Relaxed crystal structures

NbTeBr3 (P2/c), relaxed in r2SCAN+D4:
{"group": "P2/c", "cell": {"a": 6.731, "b": 7.242, "c": 12.645, "beta": 97.51}, "sites": [["Nb", "4g", 0.0687, 0.1454, 0.1477], ["Te", "4g", 0.1851, 0.4287, 0.3043], ["Br", "4g", 0.1495, 0.1782, 0.5445], ["Br", "4g", 0.2504, 0.0484, 0.8031], ["Br", "4g", 0.36, 0.28, 0.0631]]}

Te3Cl2 (P21/c), relaxed in r2SCAN+D4:
{"group": "P2_1/n", "cell": {"a": 10.949, "b": 8.953, "c": 7.025, "beta": 93.26}, "sites": [["Te", "4e", 0.4046, 1.0017, 0.2432], ["Te", "4e", 0.2629, 0.1251, 0.5312], ["Te", "4e", 0.3038, 0.414, 0.4917], ["Cl", "4e", 0.4324, 0.2344, 0.0577], ["Cl", "4e", 0.3841, 0.7734, 0.4635]]}

Te3I2 (C2/m), relaxed in r2SCAN+D4:
{"group": "C2/m", "cell": {"a": 22.283, "b": 4.386, "c": 4.378, "beta": 117.19}, "sites": [["Te", "2a", 0, 0, 0], ["Te", "4i", 0.591, 0, 0.0309], ["I", "4i", 0.1863, 0, 0.0392]]}

TaTeI3 (C2/m), relaxed in r2SCAN+D4:
{"group": "C2/m", "cell": {"a": 14.274, "b": 7.761, "c": 6.516, "beta": 87.19}, "sites": [["Ta", "4g", 0, 0.2282, 0], ["Te", "4i", 0.0762, 0, 0.2554], ["I", "4i", 0.5801, 0, 0.2413], ["I", "8j", 0.8409, 0.2536, 0.2486]]}

HfTaTeI7 (P-1), relaxed in r2SCAN+D4:
{"group": "P-1", "cell": {"a": 14.518, "b": 8.343, "c": 7.809, "alpha": 73.74, "beta": 118.62, "gamma": 106.41}, "sites": [["Ta", "2i", 0.114, 0.9487, 0.0061], ["Hf", "2i", 0.3693, 0.7851, -0.0034], ["Te", "2i", 0.0993, 0.1138, 0.2336], ["I", "2i", 0.341, 0.9898, 0.2246], ["I", "2i", 0.8544, 0.227, 0.2458], ["I", "2i", 0.1012, 0.6366, 0.2309], ["I", "2i", 0.8568, 0.7667, 0.2538], ["I", "2i", 0.5941, 0.8722, 0.2423], ["I", "2i", 0.3533, 0.4988, 0.2553], ["I", "2i", 0.6116, 0.3568, 0.2521]]}

HfTaTeI7 (P2), relaxed in r2SCAN+D4:
{"group": "P2", "cell": {"a": 7.155, "b": 8.056, "c": 13.526, "beta": 89.21}, "sites": [["Ta", "1a", 0, 0.226, 0], ["Ta", "1a", 0, 0.7736, 0], ["Hf", "1b", 0, 0.2029, 0.5], ["Hf", "1d", 0.5, 0.5159, 0.5], ["Te", "2e", 0.1635, -0.0121, 0.1177], ["I", "2e", 0.1593, 0.4784, 0.1194], ["I", "2e", 0.6889, 0.2433, 0.1172], ["I", "2e", 0.6934, 0.7297, 0.1169], ["I", "2e", 0.1404, -0.0129, 0.632], ["I", "2e", 0.1663, 0.4788, 0.6171], ["I", "2e", 0.6651, 0.2393, 0.6183], ["I", "2e", 0.641, 0.7323, 0.6319]]}

TiTaTeI7 (P2), relaxed in r2SCAN+D4:
{"group": "P2", "cell": {"a": 7.026, "b": 7.965, "c": 13.337, "beta": 89.23}, "sites": [["Ta", "1a", 0, 0.227, 0], ["Ta", "1a", 0, 0.7728, 0], ["Ti", "1b", 0, 0.201, 0.5], ["Ti", "1d", 0.5, 0.5183, 0.5], ["Te", "2e", 0.1679, 0.9885, 0.1199], ["I", "2e", 0.1629, 0.4812, 0.1209], ["I", "2e", 0.6852, 0.2442, 0.1199], ["I", "2e", 0.6889, 0.7325, 0.1201], ["I", "2e", 0.133, -0.009, 0.6294], ["I", "2e", 0.1717, 0.4746, 0.6133], ["I", "2e", 0.6701, 0.2437, 0.6147], ["I", "2e", 0.6359, 0.7296, 0.6282]]}

HfTaTeI7 (P-1), relaxed in r2SCAN+D4:
{"group": "P-1", "cell": {"a": 7.145, "b": 8.162, "c": 14.073, "alpha": 97.42, "beta": 103.58, "gamma": 89.57}, "sites": [["Ta", "2i", -0.0312, 0.2209, -0.0161], ["Hf", "2i", 0.2497, 0.3436, 0.5004], ["Te", "2i", 0.2233, 0.0367, 0.1168], ["I", "2i", 0.2232, 0.5405, 0.1197], ["I", "2i", 0.7643, 0.2844, 0.1232], ["I", "2i", 0.7434, 0.7717, 0.1108], ["I", "2i", 0.4572, 0.1602, 0.633], ["I", "2i", 0.4733, 0.6447, 0.6176], ["I", "2i", 0.973, 0.4094, 0.6174], ["I", "2i", 0.9519, 0.9019, 0.6283]]}

RhSbTe3 (Pnma), relaxed in PBE:
{"group": "Pnma", "cell": {"a": 9.857, "b": 4.124, "c": 14.027}, "sites": [["Rh", "4c", 0.1673, 0.25, 0.0444], ["Sb", "4c", 0.4962, 0.75, 0.1637], ["Te", "4c", 0.3254, 0.75, 0.987], ["Te", "4c", 0.2984, 0.25, 0.2098], ["Te", "4c", 1.0098, 0.75, 0.1002]]}

BiRhTe3 (Pnma), relaxed in PBE:
{"group": "Pnma", "cell": {"a": 9.802, "b": 4.155, "c": 14.285}, "sites": [["Rh", "4c", 0.167, 0.25, 0.0439], ["Bi", "4c", 0.5066, 0.75, 0.167], ["Te", "4c", 0.3259, 0.75, 0.9888], ["Te", "4c", 0.2936, 0.25, 0.2087], ["Te", "4c", 0.0099, 0.75, 0.0985]]}

TaSiTeI7 (C2/m), relaxed in r2SCAN+D4:
{"group": "C2/m", "cell": {"a": 27.198, "b": 8.07, "c": 7.259, "beta": 89.15}, "sites": [["Ta", "4g", 0, 0.2265, 0], ["Te", "4i", 0.058, 0, 0.1619], ["I", "4i", 0.0565, 0.5, 0.1628], ["I", "8j", 0.0601, 0.2538, 0.6982], ["Si", "4i", 0.2157, 0.5, 0.1768], ["I", "4i", 0.3055, 0.5, 0.1841], ["I", "4i", 0.1886, 0.5, 0.8603], ["I", "8j", 0.1839, 0.257, 0.3409]]}
